Relaxed structures from a DFT study of one Mn atom on free-standing monolayer 1H-WS2 with O in place of one S of the upper face

They can include metastable forms and reference structures, such as a clean host or a free molecule. Learned potentials proposed many of the starting structures, and made any amorphous part.

A slab (MnOS53W27, net moment 3 μB), relaxed in r2SCAN+rVV10:
82
Lattice="14.2655 8.2362 0 -14.2655 8.2362 0 0 0 17" pbc="T T F"
S -0.001 0 6.202
S -1.601 2.733 6.318
S 1.598 2.733 6.318
S -0.001 5.485 6.342
S -11.093 8.242 6.316
S 11.091 8.242 6.316
S -0.001 10.954 6.336
S -4.756 13.723 6.347
S -1.581 13.711 6.321
S 1.579 13.711 6.321
S 4.753 13.723 6.347
S -6.344 5.487 6.36
S -3.176 5.481 6.354
S 3.174 5.481 6.354
S 6.342 5.487 6.36
S -7.927 8.237 6.357
S -4.756 8.23 6.362
S -1.588 8.225 6.359
S 1.586 8.225 6.359
S 4.753 8.23 6.362
S 7.925 8.237 6.357
S -9.503 10.979 6.352
S -6.335 10.978 6.359
S -3.159 10.975 6.358
S 3.156 10.975 6.358
S 6.332 10.978 6.359
S 9.5 10.979 6.352
W -12.723 9.115 7.835
W 12.72 9.115 7.835
W -0.001 14.705 7.818
W -3.167 3.642 7.907
W -0.001 3.634 7.883
W 3.165 3.643 7.907
W -11.108 6.422 7.892
W -7.934 6.406 7.917
W -4.755 6.397 7.923
W -1.587 6.388 7.914
W 1.585 6.388 7.914
W 4.753 6.397 7.923
W 7.931 6.406 7.917
W 11.105 6.422 7.892
W -9.53 9.147 7.907
W -6.34 9.149 7.923
W -3.17 9.146 7.922
W -0.001 9.141 7.919
W 3.168 9.146 7.922
W 6.337 9.149 7.923
W 9.528 9.147 7.907
W -7.92 11.892 7.92
W -4.747 11.9 7.917
W -1.548 11.888 7.895
W 1.545 11.888 7.895
W 4.745 11.9 7.917
W 7.918 11.892 7.92
O -0.001 0.004 8.971
S -1.555 2.677 9.441
S 1.553 2.677 9.441
S -6.348 5.487 9.482
S -3.166 5.467 9.479
S -0.001 5.455 9.465
S 3.163 5.467 9.479
S 6.345 5.487 9.482
S -11.166 8.241 9.455
S -7.942 8.236 9.479
S -4.755 8.23 9.487
S -1.587 8.219 9.48
S 1.584 8.219 9.48
S 4.752 8.23 9.487
S 7.94 8.236 9.479
S 11.163 8.241 9.455
S -9.52 10.973 9.476
S -6.332 10.981 9.483
S -3.147 10.995 9.471
S -0.001 10.968 9.49
S 3.145 10.995 9.471
S 6.33 10.981 9.483
S 9.517 10.973 9.476
S -4.736 13.736 9.47
S 4.734 13.736 9.47
S -1.561 13.799 9.477
S 1.559 13.799 9.477
Mn -0.001 15.468 10.798

A slab (MnOS53W27, net moment 1 μB), relaxed in r2SCAN+rVV10:
82
Lattice="14.2655 8.2362 0 -14.2655 8.2362 0 0 0 17" pbc="T T F"
S 0.006 0.004 6.004
S -1.596 2.733 6.147
S 1.599 2.746 6.135
S -11.088 8.249 6.135
S 1.568 13.725 6.147
S 4.766 2.752 6.172
S -9.508 5.489 6.162
S -6.34 5.488 6.182
S -3.174 5.48 6.182
S -0.001 5.494 6.162
S 3.173 5.492 6.176
S 6.344 5.499 6.194
S 9.513 5.493 6.211
S -7.924 8.239 6.175
S -4.755 8.232 6.192
S -1.589 8.232 6.188
S 1.582 8.238 6.182
S 4.751 8.239 6.192
S 7.919 8.242 6.187
S 11.094 8.237 6.187
S -6.331 10.982 6.194
S -3.169 10.975 6.187
S -0.012 10.979 6.188
S 3.159 10.985 6.182
S 6.334 10.981 6.188
S 9.502 10.973 6.188
S -1.585 13.726 6.187
W 1.533 0.886 7.649
W -1.491 0.885 7.665
W -3.162 3.642 7.739
W 0.001 3.645 7.702
W 3.168 3.65 7.725
W -6.345 3.663 7.747
W 6.339 3.661 7.749
W -11.109 6.416 7.702
W -7.933 6.408 7.735
W -4.756 6.396 7.747
W -1.584 6.391 7.739
W 1.582 6.399 7.735
W 4.747 6.403 7.749
W -6.347 9.147 7.749
W 0 9.147 7.747
W -9.522 9.155 7.725
W 3.16 9.157 7.747
W -1.595 11.886 7.75
W 1.573 11.914 7.738
W 4.743 11.906 7.739
W 0.021 14.739 7.665
W 7.915 6.432 7.757
W 11.106 6.413 7.761
W -3.169 9.149 7.755
W 9.496 9.15 7.75
W 6.338 9.154 7.755
W -4.738 11.876 7.757
O 0.026 0.015 8.749
S -4.752 2.748 9.305
S -1.543 2.693 9.267
S 1.561 2.686 9.256
S 4.74 2.737 9.295
S -9.536 5.509 9.287
S -6.351 5.493 9.306
S -3.163 5.472 9.303
S 0.002 5.461 9.287
S 3.157 5.472 9.299
S 6.329 5.492 9.312
S 9.488 5.478 9.322
S -11.16 8.246 9.256
S -7.948 8.235 9.299
S -4.761 8.225 9.311
S -1.581 8.219 9.308
S 1.581 8.227 9.306
S 4.742 8.238 9.311
S 7.919 8.251 9.329
S 11.17 8.291 9.295
S -6.346 10.973 9.312
S -3.161 10.97 9.329
S 0.003 10.984 9.305
S 3.157 10.999 9.302
S 6.327 10.995 9.308
S -1.5 13.765 9.294
S 1.56 13.79 9.267
Mn 11.13 6.427 10.996

A slab (MnOS53W27, net moment 1 μB), relaxed in r2SCAN+rVV10:
82
Lattice="14.2655 8.2362 0 -14.2655 8.2362 0 0 0 17" pbc="T T F"
Mn -0.001 14.53 6.028
S -0.001 0.06 7.594
S -4.769 2.757 7.832
S -1.605 2.753 7.789
S 1.603 2.753 7.789
S 4.766 2.757 7.832
S -9.499 5.493 7.822
S -6.339 5.495 7.845
S -3.176 5.491 7.84
S -0.001 5.496 7.823
S 3.174 5.491 7.84
S 6.337 5.495 7.845
S 9.496 5.492 7.822
S -7.918 8.242 7.84
S -4.758 8.233 7.85
S -1.591 8.226 7.842
S 1.589 8.226 7.842
S 4.756 8.233 7.849
S 7.916 8.242 7.839
S -11.073 8.266 7.773
S 11.07 8.266 7.773
S -0.001 10.95 7.809
S -6.342 10.981 7.844
S -3.178 10.967 7.831
S 3.176 10.967 7.831
S 6.34 10.981 7.844
S -1.615 13.69 7.769
S 1.613 13.69 7.769
W -11.106 6.445 9.348
W 11.104 6.445 9.348
W -12.715 9.12 9.292
W 12.713 9.12 9.292
W -0.001 14.708 9.256
W -3.166 3.649 9.386
W -0.001 3.64 9.354
W 3.164 3.649 9.386
W -6.344 3.665 9.405
W 6.342 3.665 9.405
W -7.931 6.409 9.399
W -4.755 6.403 9.411
W -1.585 6.392 9.4
W 1.582 6.392 9.4
W 4.753 6.403 9.411
W 7.929 6.409 9.399
W -0.001 9.148 9.397
W -9.526 9.157 9.383
W -6.341 9.154 9.409
W -3.17 9.15 9.406
W 3.168 9.15 9.405
W 6.339 9.154 9.409
W 9.524 9.157 9.383
W -4.748 11.902 9.393
W -1.569 11.884 9.37
W 1.567 11.884 9.37
W 4.746 11.902 9.393
O -0.001 16.466 10.33
S -1.555 2.67 10.907
S 1.553 2.67 10.907
S -9.548 5.515 10.937
S -0.001 5.453 10.947
S 9.546 5.515 10.937
S -11.169 8.246 10.913
S 11.166 8.246 10.913
S -0.001 10.993 10.948
S -1.534 13.79 10.876
S 1.532 13.79 10.876
S -4.745 2.74 10.955
S 4.743 2.74 10.955
S -6.349 5.494 10.969
S -3.163 5.47 10.963
S 3.16 5.47 10.963
S 6.347 5.494 10.969
S -7.946 8.241 10.959
S -4.755 8.237 10.972
S -1.583 8.227 10.963
S 1.58 8.227 10.963
S 4.753 8.237 10.972
S 7.944 8.241 10.959
S -6.332 10.991 10.965
S -3.152 11 10.952
S 3.15 11 10.952
S 6.33 10.991 10.965

A slab (MnOS53W27, net moment 1 μB), relaxed in r2SCAN+rVV10:
82
Lattice="14.2655 8.2362 0 -14.2655 8.2362 0 0 0 17" pbc="T T F"
Mn 12.544 7.243 5.983
S 0.008 0.005 7.673
S -1.598 2.755 7.837
S 1.607 2.751 7.835
S -11.08 8.253 7.835
S 11.082 8.263 7.837
S -1.569 13.703 7.838
S 1.587 13.712 7.837
S -4.771 2.763 7.878
S 4.766 2.752 7.878
S -9.505 5.489 7.874
S -6.344 5.497 7.894
S -3.175 5.49 7.888
S 0.001 5.497 7.874
S 3.173 5.493 7.886
S 6.337 5.494 7.889
S 9.498 5.484 7.857
S -7.923 8.239 7.886
S -4.756 8.233 7.897
S -1.587 8.231 7.893
S 1.588 8.231 7.894
S 4.751 8.238 7.897
S 7.914 8.246 7.883
S -6.339 10.978 7.889
S -3.168 10.967 7.884
S 0.007 10.96 7.878
S 3.167 10.979 7.888
S 6.334 10.983 7.893
W -1.527 0.898 9.347
W 1.547 0.894 9.346
W 0.014 14.702 9.347
W -3.166 3.647 9.432
W 0.006 3.638 9.404
W 3.166 3.648 9.432
W 6.343 3.663 9.448
W -11.112 6.423 9.404
W -7.935 6.411 9.447
W -1.586 6.396 9.447
W 1.584 6.396 9.447
W 7.935 6.41 9.438
W 11.102 6.41 9.395
W -9.524 9.155 9.432
W 9.507 9.169 9.436
W -4.747 11.904 9.438
W -1.572 11.886 9.436
W 1.575 11.907 9.433
W 4.746 11.901 9.447
W -6.344 3.664 9.451
W -4.755 6.402 9.457
W 4.753 6.404 9.454
W -3.169 9.149 9.454
W 0.001 9.147 9.451
W -6.343 9.151 9.455
W 3.167 9.154 9.457
W 6.338 9.154 9.454
O 0.008 0.005 10.395
S 11.164 8.243 10.945
S -1.545 13.784 10.945
S -4.746 2.744 11.004
S -1.553 2.679 10.958
S 1.558 2.676 10.961
S 4.747 2.741 11
S -9.542 5.51 10.992
S -6.35 5.494 11.014
S -3.163 5.469 11.008
S 0.001 5.455 10.992
S 3.163 5.471 11.007
S 6.35 5.494 11.008
S 9.541 5.509 10.984
S -11.169 8.248 10.961
S -7.947 8.241 11.007
S -4.756 8.236 11.017
S -1.584 8.227 11.013
S 1.582 8.226 11.014
S 4.755 8.237 11.017
S 7.942 8.241 11.005
S -6.333 10.989 11.008
S -3.158 10.994 11.005
S 0.004 10.991 11.004
S 3.154 10.999 11.008
S 6.333 10.988 11.012
S 1.543 13.788 10.958

A slab (MnOS53W27, net moment 3 μB), relaxed in r2SCAN+rVV10:
82
Lattice="14.2655 8.2362 0 -14.2655 8.2362 0 0 0 17" pbc="T T F"
Mn 0 1.945 5.933
S -0.001 0.034 7.665
S -1.606 2.744 7.87
S 1.603 2.744 7.87
S -6.346 5.493 7.936
S -3.181 5.495 7.928
S -0.001 5.504 7.905
S 3.179 5.495 7.928
S 6.344 5.493 7.936
S -11.085 8.237 7.878
S -7.928 8.236 7.933
S -4.759 8.239 7.944
S -1.589 8.237 7.94
S 1.587 8.237 7.94
S 4.757 8.239 7.944
S 7.926 8.236 7.933
S 11.083 8.236 7.879
S -9.495 10.986 7.92
S -6.337 10.979 7.94
S -3.166 10.979 7.94
S -0.001 10.97 7.94
S 3.163 10.979 7.94
S 6.334 10.979 7.939
S 9.493 10.986 7.92
S -4.752 13.72 7.924
S -1.559 13.712 7.905
S 1.556 13.712 7.906
S 4.75 13.72 7.924
W -1.53 0.885 9.377
W 1.528 0.885 9.377
W -0.001 3.645 9.439
W -3.173 3.648 9.478
W 3.171 3.648 9.478
W -6.344 3.661 9.497
W 6.342 3.661 9.498
W -7.938 6.404 9.494
W -4.76 6.404 9.501
W -1.586 6.394 9.489
W 1.584 6.394 9.489
W 4.758 6.404 9.501
W 7.935 6.404 9.494
W -0.001 9.144 9.504
W -9.532 9.156 9.477
W -6.348 9.15 9.504
W -3.172 9.151 9.507
W 3.169 9.151 9.507
W 6.346 9.15 9.503
W 9.53 9.156 9.476
W -4.75 11.898 9.5
W -1.577 11.904 9.496
W 1.575 11.904 9.496
W 4.747 11.898 9.499
W -3.143 14.647 9.459
W 3.141 14.648 9.459
W -0.002 14.691 9.452
O 14.265 8.234 10.454
S -4.742 2.739 11.049
S -1.552 2.676 10.997
S 1.549 2.677 10.997
S 4.74 2.739 11.049
S -0.001 5.45 11.036
S 9.541 5.507 11.044
S -11.178 8.244 11.004
S 11.176 8.244 11.004
S 4.722 13.743 11.044
S -1.554 13.773 11.036
S 1.552 13.774 11.036
S -6.351 5.492 11.061
S -3.166 5.467 11.052
S 3.164 5.468 11.052
S 6.349 5.492 11.062
S -7.956 8.238 11.053
S -4.762 8.233 11.067
S -1.586 8.22 11.063
S 1.584 8.22 11.063
S 4.759 8.234 11.067
S 7.954 8.238 11.053
S -6.341 10.984 11.064
S -3.162 10.991 11.065
S -0.001 10.985 11.063
S 3.16 10.991 11.065
S 6.338 10.984 11.064

A slab (MnOS53W27, net moment 5 μB), relaxed in r2SCAN+rVV10:
82
Lattice="14.2655 8.2362 0 -14.2655 8.2362 0 0 0 17" pbc="T T F"
S -14.006 8.204 6.766
S -3.114 5.648 6.929
S 7.631 8.081 6.91
S 10.787 8.122 6.936
S -10.875 8.174 6.876
S 1.641 13.711 6.949
S -1.495 2.766 6.994
S 1.684 2.757 6.961
S -9.417 5.44 6.971
S -6.26 5.439 7.006
S 6.25 5.404 6.997
S 3.151 5.486 7.001
S 0.033 5.561 6.981
S -7.816 8.191 6.981
S 4.649 8.208 7.007
S -4.703 8.268 7.011
S -1.552 8.31 7.013
S 1.564 8.272 7.008
S -9.47 10.94 6.979
S 6.366 10.946 7.007
S -6.326 10.953 6.998
S -3.142 11.026 7.015
S 0.009 11.037 7.005
S 3.184 10.985 6.996
S -4.841 13.673 7.002
S -1.569 13.808 6.986
S 9.617 10.889 7.076
W -12.408 9.057 8.432
Mn -0.593 1.109 8.462
W 3.212 3.633 8.546
W 0.094 3.753 8.539
W -11.001 6.391 8.501
W 11.014 6.365 8.546
W -9.409 9.094 8.533
W 0.1 14.721 8.465
W -3.066 3.992 8.573
W 7.782 6.318 8.572
W -7.846 6.368 8.552
W -4.699 6.437 8.575
W 1.583 6.438 8.574
W 4.701 6.369 8.576
W -1.542 6.481 8.578
W 9.066 8.849 8.565
W -6.294 9.141 8.57
W 6.219 9.097 8.576
W -3.132 9.201 8.581
W 0.014 9.216 8.579
W 3.127 9.167 8.578
W 11.345 9.748 8.551
W -7.932 11.834 8.566
W 7.966 11.848 8.569
W -4.771 11.88 8.572
W 1.616 11.93 8.553
W 4.787 11.873 8.557
W -1.557 11.984 8.563
O -13.916 8.21 9.548
S -1.481 2.723 10.099
S 1.649 2.66 10.056
S -6.279 5.445 10.124
S 6.252 5.395 10.149
S -9.458 5.471 10.101
S 3.144 5.454 10.134
S -10.973 8.177 10.102
S -7.855 8.19 10.125
S 4.651 8.208 10.15
S -4.714 8.267 10.143
S -1.549 8.309 10.15
S 1.565 8.268 10.15
S -9.494 10.915 10.118
S 9.619 10.887 10.06
S -6.334 10.953 10.143
S -3.134 11.044 10.134
S 3.179 11.012 10.132
S 6.357 10.959 10.128
S 0.019 11.065 10.129
S -4.821 13.685 10.126
S 1.624 13.798 10.07
S -1.519 13.885 10.071
S 0.036 5.523 10.151
S -3.118 5.642 10.224
S 7.643 8.083 10.234
S 10.817 8.123 10.166

A slab (MnOS53W27, net moment 1 μB), relaxed in r2SCAN+rVV10:
82
Lattice="14.2655 8.2362 0 -14.2655 8.2362 0 0 0 17" pbc="T T F"
S 0.014 0.012 6.204
S -4.766 2.771 6.337
S -1.588 2.761 6.322
S 1.606 2.758 6.318
S -9.502 5.505 6.344
S 0.01 5.504 6.348
S 9.521 5.505 6.348
S -11.085 8.267 6.32
S 11.097 8.261 6.322
S -1.568 13.733 6.317
S 1.581 13.732 6.32
S 4.771 2.766 6.354
S -6.336 5.51 6.361
S -3.168 5.495 6.359
S 3.184 5.502 6.359
S 6.354 5.511 6.361
S -1.578 8.244 6.36
S 1.595 8.248 6.361
S -7.918 8.257 6.355
S -4.748 8.25 6.363
S 4.764 8.252 6.364
S 7.94 8.262 6.359
S -6.328 10.997 6.361
S -3.156 10.993 6.359
S 0.007 10.987 6.353
S 3.173 10.994 6.355
S 6.343 10.997 6.361
W -1.517 0.895 7.82
W 1.547 0.91 7.836
W 0.002 14.707 7.836
W -3.184 3.643 7.897
W -6.335 3.677 7.921
W 0.022 3.655 7.893
W 3.171 3.659 7.909
W 6.353 3.68 7.922
W -11.105 6.431 7.885
W -7.927 6.428 7.916
W -4.747 6.419 7.923
W -1.573 6.409 7.919
W 1.595 6.412 7.918
W 4.768 6.421 7.924
W 7.946 6.424 7.919
W -9.514 9.168 7.908
W -6.335 9.167 7.925
W -3.16 9.163 7.924
W 0.006 9.16 7.922
W 3.176 9.169 7.925
W 6.35 9.167 7.923
W 9.535 9.202 7.897
W -4.738 11.915 7.918
W -1.566 11.926 7.909
W 1.585 11.921 7.908
W 4.752 11.917 7.916
W -3.137 14.655 7.893
O 0.016 0.01 8.972
S -11.157 8.256 9.442
S 1.554 13.8 9.442
S -1.522 2.701 9.477
S 1.568 2.696 9.457
S -4.754 2.764 9.492
S 4.757 2.755 9.477
S -9.528 5.52 9.467
S -6.341 5.512 9.482
S -3.157 5.476 9.472
S 0.011 5.481 9.471
S 3.176 5.489 9.48
S 6.358 5.511 9.484
S 9.541 5.515 9.471
S -4.747 8.25 9.488
S -1.576 8.24 9.484
S 1.592 8.244 9.484
S 11.181 8.233 9.477
S -7.935 8.255 9.481
S 4.765 8.252 9.488
S 7.962 8.262 9.472
S -6.327 11.001 9.484
S -3.149 11.007 9.48
S 0.01 11.005 9.477
S 3.166 11.01 9.481
S 6.338 11.002 9.482
S -1.534 13.795 9.456
Mn -0.863 0.519 10.796

A slab (MnOS53W27, net moment 1 μB), relaxed in r2SCAN+rVV10:
82
Lattice="14.2655 8.2362 0 -14.2655 8.2362 0 0 0 17" pbc="T T F"
Mn -0.005 1.979 5.984
S -0.005 16.461 7.671
S -1.619 2.743 7.835
S 1.609 2.743 7.835
S -11.086 8.242 7.835
S 11.076 8.242 7.835
S -1.584 13.705 7.833
S 1.574 13.705 7.833
S -6.349 5.495 7.891
S -3.189 5.495 7.882
S -0.005 5.503 7.857
S 3.179 5.495 7.882
S 6.339 5.494 7.891
S 9.5 5.486 7.871
S -7.929 8.24 7.886
S -4.763 8.238 7.895
S -1.594 8.236 7.888
S 1.584 8.236 7.888
S 4.753 8.238 7.895
S 7.919 8.24 7.886
S -9.493 10.986 7.876
S -6.339 10.981 7.892
S -3.175 10.977 7.885
S -0.005 10.968 7.877
S 3.165 10.977 7.885
S 6.329 10.981 7.892
S 9.483 10.986 7.876
S 4.755 13.722 7.871
W -12.73 9.109 9.345
W 12.719 9.109 9.345
W -0.005 14.685 9.344
W -3.191 3.654 9.434
W -0.005 3.651 9.394
W 3.181 3.654 9.434
W 6.339 3.661 9.449
W -7.938 6.411 9.445
W -1.588 6.395 9.437
W 1.579 6.395 9.437
W 7.928 6.411 9.445
W -0.005 9.147 9.447
W -9.53 9.155 9.431
W 9.52 9.155 9.431
W -4.752 11.902 9.445
W -1.581 11.906 9.43
W 1.571 11.906 9.43
W 4.742 11.902 9.445
W 7.916 11.898 9.449
W -3.153 14.647 9.402
W 3.143 14.648 9.402
W -4.763 6.406 9.453
W 4.753 6.405 9.453
W -6.349 9.152 9.455
W -3.174 9.153 9.453
W 3.164 9.153 9.453
W 6.339 9.152 9.455
O -0.005 16.462 10.392
S -1.561 2.681 10.944
S 1.551 2.682 10.944
S 4.744 2.737 11.002
S -6.354 5.494 11.011
S -3.171 5.473 11.004
S -0.005 5.454 10.984
S 3.161 5.473 11.004
S 6.344 5.494 11.011
S 9.537 5.508 10.99
S -11.174 8.241 10.956
S -7.953 8.241 11.006
S -4.761 8.236 11.016
S -1.588 8.225 11.007
S 1.578 8.225 11.007
S 4.751 8.236 11.016
S 7.943 8.241 11.006
S 11.164 8.241 10.956
S -6.338 10.988 11.012
S -3.161 10.997 11.006
S -0.005 10.991 10.999
S 3.151 10.997 11.006
S 6.328 10.988 11.012
S 9.511 10.974 11.002
S 4.718 13.744 10.99
S -1.544 13.785 10.959
S 1.534 13.785 10.958

A slab (MnOS53W27, net moment 1 μB), relaxed in r2SCAN+rVV10:
82
Lattice="14.2655 8.2362 0 -14.2655 8.2362 0 0 0 17" pbc="T T F"
Mn -1.674 0.976 6.028
S -14.205 8.211 7.593
S -4.774 2.766 7.81
S -1.594 2.794 7.769
S 1.631 2.756 7.773
S -9.497 5.493 7.824
S -6.338 5.505 7.843
S -3.171 5.509 7.831
S 0.016 5.506 7.822
S 3.187 5.5 7.84
S 6.348 5.496 7.845
S -7.914 8.245 7.84
S -4.749 8.244 7.85
S -1.577 8.242 7.845
S 1.598 8.241 7.845
S 4.76 8.241 7.85
S 7.918 8.243 7.831
S 11.057 8.234 7.769
S -11.071 8.254 7.789
S -9.485 10.991 7.833
S -6.33 10.982 7.845
S -3.161 10.977 7.84
S 0.013 10.97 7.833
S 3.176 10.983 7.84
S 6.337 10.988 7.843
S -4.752 13.72 7.822
S -1.563 13.696 7.773
S 1.59 13.711 7.789
W -1.52 0.887 9.255
W 1.55 0.906 9.291
W 0.038 3.638 9.348
W -3.123 14.636 9.348
W -0.001 14.692 9.291
W -6.335 3.667 9.397
W -3.181 3.657 9.37
W 3.176 3.65 9.384
W -11.105 6.421 9.354
W -7.93 6.417 9.4
W -4.748 6.411 9.406
W -1.577 6.401 9.393
W 1.594 6.405 9.399
W 4.766 6.41 9.409
W 7.942 6.416 9.393
W -9.515 9.157 9.387
W -6.335 9.157 9.411
W -3.159 9.155 9.409
W 0.011 9.152 9.406
W 3.176 9.159 9.411
W 6.348 9.158 9.406
W 9.517 9.177 9.37
W -7.912 11.902 9.406
W -4.742 11.904 9.399
W -1.565 11.912 9.384
W 1.586 11.912 9.387
W 4.752 11.91 9.4
O 0.003 0.008 10.33
S -4.737 2.744 10.949
S -1.548 2.673 10.875
S 1.566 2.683 10.913
S -9.535 5.515 10.947
S 0.011 5.452 10.937
S -11.168 8.252 10.907
S 11.185 8.255 10.875
S -4.708 13.752 10.937
S -1.532 13.789 10.913
S 1.544 13.796 10.907
S 4.753 2.743 10.955
S -6.341 5.497 10.963
S -3.156 5.47 10.952
S 3.173 5.476 10.96
S 6.361 5.499 10.965
S -7.94 8.244 10.963
S -4.747 8.239 10.972
S -1.573 8.229 10.965
S 1.592 8.233 10.969
S 4.765 8.242 10.972
S 7.959 8.249 10.952
S -6.325 10.992 10.969
S -3.147 11.001 10.96
S 0.01 10.999 10.955
S 3.164 11.005 10.963
S 6.343 10.994 10.963

A slab (MnOS53W27, net moment 3 μB), relaxed in r2SCAN+rVV10:
82
Lattice="14.2655 8.2362 0 -14.2655 8.2362 0 0 0 17" pbc="T T F"
S -0.005 0.008 6.164
S -4.768 2.763 6.309
S -1.596 2.753 6.281
S 1.586 2.753 6.281
S 4.758 2.763 6.309
S -9.515 5.5 6.303
S -6.35 5.504 6.32
S -3.181 5.5 6.311
S -0.005 5.495 6.313
S 3.172 5.5 6.311
S 6.34 5.504 6.319
S 9.506 5.5 6.303
S -4.761 8.246 6.322
S -1.59 8.24 6.322
S 1.58 8.24 6.322
S 4.751 8.246 6.322
S -11.096 8.26 6.274
S -7.934 8.255 6.317
S 7.925 8.254 6.317
S 11.086 8.26 6.274
S -6.341 10.992 6.318
S -3.17 10.989 6.316
S -0.005 10.982 6.309
S 3.16 10.989 6.316
S 6.332 10.992 6.318
S -1.58 13.726 6.276
S 1.57 13.727 6.276
W -1.544 0.892 7.788
W 1.534 0.892 7.788
W -11.119 6.426 7.845
W 11.11 6.426 7.845
W -0.005 14.703 7.793
W -0.005 3.64 7.868
W -6.351 3.671 7.879
W -3.17 3.661 7.853
W 3.161 3.661 7.852
W 6.341 3.671 7.879
W -7.941 6.421 7.875
W -4.761 6.413 7.883
W -1.596 6.402 7.878
W 1.586 6.402 7.878
W 4.751 6.413 7.882
W 7.932 6.421 7.875
W -9.537 9.17 7.867
W -6.346 9.164 7.883
W -3.172 9.161 7.883
W -0.005 9.161 7.882
W 3.163 9.161 7.883
W 6.337 9.164 7.883
W 9.527 9.169 7.867
W -4.752 11.912 7.876
W -1.577 11.916 7.867
W 1.568 11.916 7.867
W 4.743 11.912 7.876
O -0.005 16.467 8.935
S -1.535 2.668 9.448
S 1.525 2.668 9.448
S -4.747 2.756 9.436
S 4.737 2.757 9.436
S -9.542 5.515 9.427
S -6.355 5.503 9.441
S -3.173 5.479 9.441
S -0.005 5.48 9.433
S 3.163 5.478 9.441
S 6.346 5.503 9.441
S 9.532 5.515 9.427
S -11.177 8.246 9.412
S -4.76 8.246 9.448
S -1.589 8.237 9.443
S 1.58 8.236 9.442
S 4.75 8.246 9.447
S 11.167 8.246 9.411
S -7.953 8.252 9.437
S 7.943 8.252 9.437
S -6.338 10.997 9.444
S -3.162 11.005 9.438
S -0.005 11.001 9.439
S 3.153 11.005 9.438
S 6.329 10.996 9.444
S -1.55 13.794 9.405
S 1.541 13.793 9.405
Mn 0.002 0.812 10.836

A slab (MnOS53W27, net moment 1 μB), relaxed in r2SCAN+rVV10:
82
Lattice="14.2655 8.2362 0 -14.2655 8.2362 0 0 0 17" pbc="T T F"
Mn -0.004 2.124 6.081
S -0.004 16.444 7.517
S -1.696 2.732 7.644
S 1.689 2.732 7.644
S -0.004 5.481 7.729
S -11.072 8.233 7.714
S 11.064 8.233 7.714
S -1.581 13.702 7.726
S 1.574 13.703 7.726
S -6.353 5.49 7.793
S -3.203 5.49 7.773
S 3.195 5.49 7.773
S 6.345 5.49 7.793
S -7.926 8.237 7.785
S -4.765 8.234 7.794
S -1.595 8.226 7.776
S 1.587 8.226 7.775
S 4.757 8.234 7.794
S 7.918 8.237 7.784
S -9.483 10.988 7.775
S -6.338 10.976 7.792
S -3.173 10.971 7.779
S -0.004 10.961 7.768
S 3.165 10.971 7.779
S 6.33 10.976 7.792
S 9.475 10.988 7.775
S -4.765 13.716 7.767
S 4.758 13.716 7.767
W 1.53 0.883 9.194
W -0.004 3.593 9.236
W 12.728 9.119 9.194
W -0.004 14.703 9.233
W -3.197 3.654 9.339
W 3.19 3.654 9.339
W -7.942 6.406 9.348
W -1.597 6.38 9.322
W 1.589 6.38 9.322
W 7.935 6.406 9.347
W -3.17 9.146 9.349
W -0.004 9.136 9.336
W 3.162 9.146 9.349
W -9.529 9.155 9.326
W 9.521 9.155 9.326
W -4.748 11.896 9.346
W -1.578 11.9 9.324
W 1.57 11.9 9.324
W 4.74 11.896 9.346
W -3.154 14.645 9.293
W 3.146 14.646 9.293
W -4.766 6.402 9.355
W 4.759 6.402 9.355
W -6.348 9.15 9.358
W 6.34 9.15 9.358
W -7.918 11.895 9.356
W 7.91 11.895 9.356
O -0.004 0.011 10.272
S -1.553 2.671 10.813
S 1.546 2.671 10.812
S -0.004 5.407 10.839
S -11.194 8.247 10.835
S 11.186 8.247 10.835
S -1.539 13.787 10.848
S 1.532 13.787 10.847
S -6.357 5.492 10.919
S -3.167 5.473 10.903
S 3.159 5.473 10.903
S 6.35 5.492 10.918
S -7.958 8.238 10.908
S -4.757 8.234 10.919
S -1.582 8.206 10.898
S 1.575 8.206 10.898
S 4.749 8.234 10.918
S 7.95 8.238 10.908
S -9.519 10.972 10.909
S -6.331 10.984 10.919
S -3.153 10.99 10.905
S -0.004 10.981 10.892
S 3.145 10.99 10.905
S 6.323 10.983 10.919
S 9.512 10.971 10.908
S -4.719 13.742 10.892
S 4.711 13.742 10.892
